Relaxed structures: amorphous Ta78Hf13Zr9 oxide

A learned potential made each cell by melting and quenching, and DFT then relaxed it at 0 K.

A cell of the glass, with its volume free (Hf4O69Ta22Zr3), relaxed in r2SCAN+rVV10:
98
Lattice="10.8542 0 0 0 10.8542 0 0 0 10.8542" pbc="T T T"
Hf 4.939 5.885 0.009
O 9.215 5.872 0.218
O 7.752 0.597 0.257
O 6.323 9.007 0.323
O 8.345 3.02 0.415
Ta 7.697 4.84 0.371
O 5.809 3.978 0.46
Ta 0.184 9.875 0.619
O 1.063 4.076 0.691
O 0.605 8.112 0.681
Zr 0.312 6.112 0.759
O 4.056 7.533 1.039
O 6.706 6.471 1.087
O 10.541 1.665 1.223
O 4.119 10.306 1.281
O 3.991 2.066 1.48
O 1.65 10.528 1.596
Hf 8.742 1.181 1.991
O 9.691 10.178 2.017
O 4.292 5.14 2.093
Ta 0.357 3.211 2.245
Zr 5.312 3.265 2.252
O 1.82 6.408 2.325
Ta 3.038 0.686 2.436
O 6.711 1.636 2.429
O 7.429 4.585 2.431
O 10.39 5.169 2.519
O 1.729 1.964 2.772
Ta 3.603 6.843 2.808
Ta 7.134 6.641 3.001
O 9.346 2.845 3.09
O 7.886 8.311 3.061
O 5.468 6.691 3.732
O 10.664 7.576 3.738
O 3.669 8.511 3.716
O 1.21 4.047 3.825
O 8.298 0.277 3.905
Hf 9.557 9.194 3.898
O 4.535 1.889 3.952
Ta 0.671 5.869 4.09
Ta 6.6 0.949 4.299
O 8.298 5.87 4.343
O 5.585 10.233 4.303
O 2.88 10.823 4.262
Ta 8.274 3.973 4.365
O 6.655 3.046 4.454
O 0.188 10.452 4.458
O 2.502 6.375 4.718
O 3.926 4.378 5.315
Ta 4.086 9.506 5.321
O 9.656 3.276 5.526
Ta 3.771 2.544 5.572
Ta 1.316 0.247 5.757
O 1.983 2.103 5.767
O 0.015 5.515 5.847
O 9.044 8.769 5.811
O 4.391 7.652 6.105
O 2.232 9.27 6.137
O 6.803 1.039 6.227
O 4.153 0.564 6.352
O 7.718 4.412 6.38
Ta 3.278 5.934 6.486
O 7.221 7.059 6.658
O 10.754 0.884 6.789
O 5.481 9.543 6.998
O 4.897 2.715 7.144
Ta 9.764 4.364 7.088
O 5.027 5.723 7.435
Ta 8.944 7.868 7.404
O 2.492 4.58 7.552
O 2.319 7.216 7.587
Ta 5.758 7.682 7.585
Ta 5.617 0.765 7.71
O 2.017 0.001 7.752
Zr 6.405 4.149 7.847
O 9.375 6.101 7.839
O 10.685 8.548 7.995
O 0.193 3.479 8.156
Ta 1.682 8.949 8.162
O 7.474 0.242 8.606
Hf 0.691 1.311 8.623
O 8.422 3.569 8.564
O 7.503 8.478 8.582
O 6.239 2.3 8.933
O 4.996 10.588 9.346
O 9.746 1.323 9.403
Ta 1.858 4.265 9.359
O 5.07 7.534 9.418
Ta 8.075 1.962 9.625
O 2.068 2.395 9.566
O 6.687 5.343 9.56
O 0.808 5.808 9.707
O 2.802 8.889 9.692
O 0.709 10.395 9.73
O 3.478 4.935 10.014
Ta 7.612 9.779 10.098
O 9.277 9.249 10.509
Ta 4.44 9.264 10.652

A cell of the glass, with its volume free (Hf4O72Ta24Zr2), relaxed in r2SCAN+rVV10:
102
Lattice="10.8187 0 0 0 10.8187 0 0 0 10.8187" pbc="T T T"
O 10.012 2.17 0.108
Hf 3.895 9.479 0.096
O 5.122 2.772 0.229
O 5.271 0.166 0.441
Ta 7.198 10.227 0.397
Ta 0.887 1.136 0.459
O 0.653 6.516 0.601
O 6.883 6.988 0.685
Ta 7.966 5.262 0.815
O 3.097 5.656 0.84
Ta 10.618 8.482 0.764
O 2.785 0.429 0.927
O 7.74 1.049 1.012
O 8.779 9.164 1.058
O 0.267 10.234 1.19
O 7.299 3.647 1.346
Ta 4.286 1.619 1.423
O 9.287 6.941 1.452
O 3.543 8.826 1.922
Hf 8.802 2.401 1.972
O 9.629 4.412 1.955
O 6.576 9.261 2.016
O 3.217 3.03 2.113
O 0.701 1.647 2.401
Ta 3.438 4.876 2.521
Ta 10.732 5.88 2.453
O 5.279 5.015 2.636
O 0.644 7.88 2.601
Ta 7.772 7.964 2.649
O 7.64 5.925 2.794
O 5.398 1.447 2.897
O 1.332 4.765 2.861
O 9.051 1.051 3.454
O 2.903 6.533 3.513
Hf 2.519 8.489 3.506
O 7.894 3.185 3.806
O 9.088 8.597 3.854
O 3.153 0.724 4.09
Ta 1.303 1.057 4.096
Ta 6.622 4.734 4.053
O 6.615 7.757 4.251
O 1.023 9.903 4.283
O 5.919 10.241 4.345
O 10.469 6.141 4.371
O 3.26 4.237 4.451
O 5.548 3.174 4.724
Ta 5.228 1.149 4.821
O 1.356 2.783 4.938
Zr 1.676 5.392 5.017
Ta 8.716 1.871 5.103
O 3.911 8.513 5.051
Hf 10.548 8.514 5.235
O 7.882 5.416 5.337
O 5.438 5.495 5.338
O 1.505 7.532 5.448
O 10.567 1.049 5.483
O 9.702 3.491 5.475
Ta 5.926 8.864 5.602
O 7.016 1.352 5.673
Ta 4.342 4.072 6.092
O 4.085 2.019 6.174
Ta 9.433 5.401 6.312
O 3.214 5.884 6.421
O 7.525 9.263 6.541
O 4.884 10.596 6.532
O 0.491 4.801 6.563
Ta 0.427 2.639 6.683
O 9.585 7.282 6.654
Ta 3.201 7.781 6.745
O 2.395 9.625 6.985
O 2.575 3.633 7.141
O 1.725 1.22 7.212
O 10.613 9.478 7.195
O 4.998 7.924 7.284
Ta 3.495 0.613 7.548
O 9.431 2.027 7.451
O 5.657 3.85 7.485
O 8.895 4.579 7.872
Zr 8.723 8.867 8.127
O 2.033 7.602 8.367
O 0.428 3.124 8.618
Ta 1.199 9.452 8.63
O 7.473 7.37 8.706
O 4.077 2.027 8.775
Ta 2.455 3.587 9.039
Ta 9.289 3.118 9.134
O 3.169 10.263 9.137
O 7.434 2.629 9.326
Ta 5.676 3.434 9.345
O 1.516 5.24 9.29
O 4 4.612 9.382
O 8.045 10.16 9.486
O 0.715 0.206 9.59
O 10.363 8.526 9.6
Ta 6.012 7.099 9.811
O 6.461 5.112 10.049
O 4.058 7.412 10.051
O 5.864 8.96 10.23
O 9.155 4.706 10.282
Ta 2.23 6.635 10.277
O 1.999 2.552 10.581
O 1.775 8.626 10.599

A cell of the glass, with its volume free (Hf3O72Ta24Zr3), relaxed in r2SCAN+rVV10:
102
Lattice="11.2329 0 0 0 11.2329 0 0 0 11.2329" pbc="T T T"
O 10.466 9.118 0.067
O 0.41 1.605 0.247
Ta 8.323 9.472 0.279
Ta 0.043 10.974 0.28
O 4.29 9.579 0.355
O 7.334 5.732 0.477
Ta 1.338 3.171 0.713
O 4.691 3.442 0.712
Zr 6.864 3.72 0.666
O 9.241 11.194 0.667
O 2.455 5.109 0.946
O 6.597 8.475 0.855
O 2.095 7.949 1.07
Ta 9.919 4.433 1.457
O 4.955 5.942 1.485
O 10.057 6.284 1.657
O 7.174 10.652 1.814
O 2.537 2.312 1.908
Ta 3.24 6.726 1.914
Ta 5.366 9.9 1.917
O 4.562 0.398 2.053
Ta 4.424 2.29 2.215
O 8.921 8.924 2.155
O 11.163 10.857 2.226
O 6.432 2.499 2.323
O 0.192 3.692 2.268
O 8.333 4.058 2.421
O 4.373 8.296 2.618
O 9.346 1.729 2.748
Ta 8.951 11.17 2.743
Ta 9.549 7.421 3.119
O 7.83 6.468 3.16
O 0.082 8.139 3.284
O 2.56 6.391 3.594
Hf 7.858 2.669 3.933
O 4.319 3.092 3.879
O 5.515 10.043 3.928
Hf 0.615 10.11 3.989
O 7.705 0.527 4.107
O 2.316 9.104 4.103
O 9.78 10.267 4.293
O 10.711 5.894 4.485
O 6.599 4.472 4.735
Hf 4.145 8.676 4.744
O 1.456 0.518 4.811
Ta 7.134 6.312 4.901
Zr 1.168 7.235 4.896
O 5.571 7.226 4.898
O 8.861 7.725 4.992
O 9.391 3.467 5.073
O 6.373 1.993 5.404
O 1.153 3.318 5.391
Zr 6.34 11.095 5.56
Ta 5.027 3.361 5.735
Ta 10.885 4.423 5.743
O 0.187 8.905 5.685
O 3.677 4.782 5.91
O 2.92 7.639 6.124
Ta 1.796 1.662 6.195
Ta 9.492 9.309 6.165
O 7.635 9.763 6.181
O 4.468 10.079 6.207
O 3.696 2.117 6.343
O 1.159 5.822 6.426
O 7.537 6.196 6.786
O 9.959 11.017 6.787
Ta 3.072 6.004 7.141
O 0.255 1.806 7.251
O 5.782 3.966 7.388
O 5.873 0.314 7.546
O 10.328 4.527 7.538
O 2.36 0.314 7.59
O 4.836 6.451 7.599
O 9.887 8.469 7.839
Ta 4.008 10.823 8.012
Ta 6.476 5.599 8.242
Ta 10.086 0.964 8.298
O 8.196 1.135 8.348
O 2.776 5.311 8.925
O 3.63 9.244 8.924
O 8.018 4.692 9.01
O 10.261 2.562 9.31
Ta 6.588 0.786 9.39
Ta 9.818 4.377 9.435
O 6.449 7.146 9.423
O 4.64 0.548 9.563
O 10.405 6.241 9.648
Ta 10.485 8.06 9.587
O 1.173 8.206 9.63
O 10.685 10.98 9.566
O 5.457 4.903 10.072
O 8.587 8.173 10.208
O 7.203 10.508 10.272
O 2.547 3.228 10.439
O 6.745 2.219 10.534
Ta 3.598 4.807 10.587
Ta 2.774 8.768 10.648
O 3.881 6.967 10.768
O 11.179 4.328 11.055
O 1.769 10.358 11.135
O 8.862 3.745 11.197
Ta 5.987 6.855 11.219

A cell of the glass, with its volume free (Hf4O72Ta24Zr2), relaxed in r2SCAN+rVV10:
102
Lattice="11.1842 0 0 0 11.1842 0 0 0 11.1842" pbc="T T T"
Ta 7.587 3.298 0.127
O 10.536 9.332 0.059
Ta 1.157 9.304 0.23
O 1.991 11.024 0.236
O 8.684 7.181 0.594
O 7.046 1.331 0.738
O 7.883 9.597 0.816
Ta 4.619 7.36 0.915
O 1.499 7.507 0.93
Ta 1.987 1.692 1.198
O 6.22 3.989 1.248
Ta 2.219 4.74 1.535
O 0.617 3.275 1.664
O 3.614 6.03 1.838
O 6.207 7.647 1.833
Ta 7.5 11.148 1.835
O 3.063 3.124 1.991
O 8.596 3.686 2.006
Ta 8.093 7.834 2.248
O 0.402 0.932 2.27
Ta 10.092 2.496 2.327
O 3.935 8.923 2.261
O 9.06 0.847 2.374
O 1.08 9.461 2.375
O 2.906 0.422 2.691
O 0.95 5.644 2.668
Ta 0.639 7.526 2.685
O 10.024 7.709 2.676
O 5.839 10.937 2.813
Zr 6.826 4.331 3.115
O 8.061 9.482 3.343
O 7.796 6.34 3.418
Ta 4.148 10.324 3.43
O 6.619 2.407 3.803
Ta 1.028 11.068 3.764
O 5.086 4.797 4.02
O 10.012 2.77 4.122
O 10.566 10.377 4.329
O 1.165 7.615 4.525
O 2.473 9.952 4.621
O 2.668 3.606 4.842
O 1.325 1.299 4.93
O 4.573 8.731 4.942
O 7.976 4.444 4.951
O 7.934 0.284 5.096
Ta 8.914 9.779 5.144
O 4.77 0.276 5.188
O 9.199 7.884 5.193
Ta 6.418 1.388 5.341
Ta 8.242 6.271 5.546
Ta 2.694 8.089 5.479
Ta 4.104 4.516 5.572
O 3.532 6.411 5.743
O 6.342 6.585 5.688
O 5.04 2.875 6.092
Zr 9.305 3.367 6.11
O 9.902 5.413 6.143
O 7.269 9.223 6.294
Ta 1.813 2.65 6.393
O 0.112 3.177 6.403
Ta 5.752 8.222 6.444
O 7.482 2.552 6.638
O 9.943 10.084 6.773
O 2.332 0.987 7.211
O 2.899 4.176 7.243
O 2.303 8.582 7.164
Hf 4.201 0.204 7.294
O 6.106 0.758 7.314
O 4.668 9.476 7.534
O 0.697 6.079 7.604
O 8.119 6.318 7.559
Ta 5.952 2.66 8.1
O 9.4 4.002 8.149
O 5.758 4.534 8.094
O 5.234 7.291 8.055
O 9.795 1.586 8.153
Ta 10.113 5.845 8.169
Ta 10.133 10.981 8.381
O 4.242 1.917 8.575
O 1.4 2.799 8.613
Hf 1.917 5.061 8.856
Ta 3.452 8.488 8.934
O 3.027 6.653 9.049
O 3.306 10.693 9.06
O 0.643 11.123 9.072
Hf 6.539 6.105 9.187
O 9.9 7.472 9.203
Ta 2.284 1.104 9.495
Hf 10.617 2.929 9.55
O 8.836 10.304 9.504
O 7.236 7.979 9.617
O 6.925 2.478 9.654
O 11.097 4.902 9.656
O 1.707 8.754 9.722
O 7.772 4.873 10.302
Ta 8.812 8.525 10.373
O 4.197 8.617 10.697
O 0.802 1.874 10.775
O 5.336 6.234 10.807
O 3.281 1.837 10.939
O 2.21 4.714 10.892
O 9.473 2.633 11.164

A cell of the glass, with its volume free (Hf4O69Ta22Zr3), relaxed in r2SCAN+rVV10:
98
Lattice="10.8275 0 0 0 10.8275 0 0 0 10.8275" pbc="T T T"
Ta 6.02 5.14 0.046
O 6.344 7.067 0.07
O 0.187 9.542 0.416
Ta 3.164 2.785 0.459
O 5.053 3.529 0.693
O 2.153 4.44 0.661
O 7.565 2.129 0.917
O 1.597 1.656 1.086
O 2.684 10.064 1.102
O 7.658 5.159 1.232
O 8.45 8.009 1.241
Ta 6.52 8.536 1.206
O 10.222 2.927 1.319
Ta 9.456 6.218 1.359
O 4.096 1.382 1.523
O 9.584 0.619 1.569
Hf 1.657 8.364 1.633
O 0.216 5.347 1.659
O 7.564 10.133 1.716
Ta 9.588 9.527 1.864
O 10.598 7.778 2.131
O 2.721 6.663 2.175
O 4.852 8.951 2.154
O 3.152 3.459 2.503
Hf 7.703 1.229 2.64
Hf 0.362 1.692 2.75
Ta 1.753 4.872 2.794
O 6.453 7.198 2.844
O 0.475 10.127 2.821
Ta 3.998 10.674 2.759
Hf 5.044 2.924 2.851
O 5.269 5.095 2.853
O 5.747 0.877 3.009
O 7.075 3.316 3.193
O 8.898 6.01 3.258
Zr 4.386 6.968 3.324
Ta 7.193 5.248 3.407
O 2.688 8.929 3.493
O 2.462 0.705 3.579
O 0.872 3.418 3.57
O 9.324 1.951 3.717
O 8.909 9.839 3.726
O 0.745 6.079 4.028
O 3.187 5.375 4.383
Ta 1.478 10.064 4.594
O 4.552 10.346 4.715
O 4.923 2.664 4.859
O 0.322 0.8 4.964
O 0.093 8.712 4.992
O 7.407 1.176 5.193
O 7.153 5.252 5.3
O 4.614 7.335 5.272
Ta 8.874 8.987 5.4
Ta 9.338 1.331 5.538
O 7.055 8.752 5.532
Ta 0.307 6.727 5.676
O 2.144 7.276 6.005
O 9.253 7.215 6.075
Zr 5.179 9.139 6.116
Ta 5.792 1.738 6.197
Ta 3.447 5.755 6.267
O 2.066 9.796 6.383
O 0.353 5.062 6.522
O 9.192 10.454 6.521
O 9.512 2.733 6.65
O 2.935 4.003 6.788
O 5.112 5.47 7.021
O 6.577 3.084 7.109
O 4.094 1.463 7.188
Ta 6.995 5.176 7.273
O 6.197 10.698 7.335
O 8.939 5.125 7.733
O 4.077 8.659 7.726
O 0.992 2.391 7.805
O 7.213 6.934 7.831
O 0.319 7.684 7.753
Ta 2.19 8.473 7.798
Ta 2.836 2.563 8.032
Ta 10.529 3.901 8
O 2.803 6.452 8.16
Zr 9.221 7.137 8.46
O 8.532 9.009 8.81
Ta 7.169 10.25 8.961
O 0.883 4.836 9.126
O 1.861 9.796 9.09
O 6.602 4.667 9.234
O 3.378 3.745 9.445
O 8.048 0.876 9.521
O 9.406 3.367 9.459
O 2.824 1.42 9.784
O 10.715 1.009 10.012
Ta 2.462 5.743 9.963
O 9.499 6.427 10.281
O 6.144 9.629 10.397
Ta 1.423 0.116 10.552
O 4.253 5.878 10.566
O 1.806 7.338 10.638
Ta 9.255 2.089 10.815
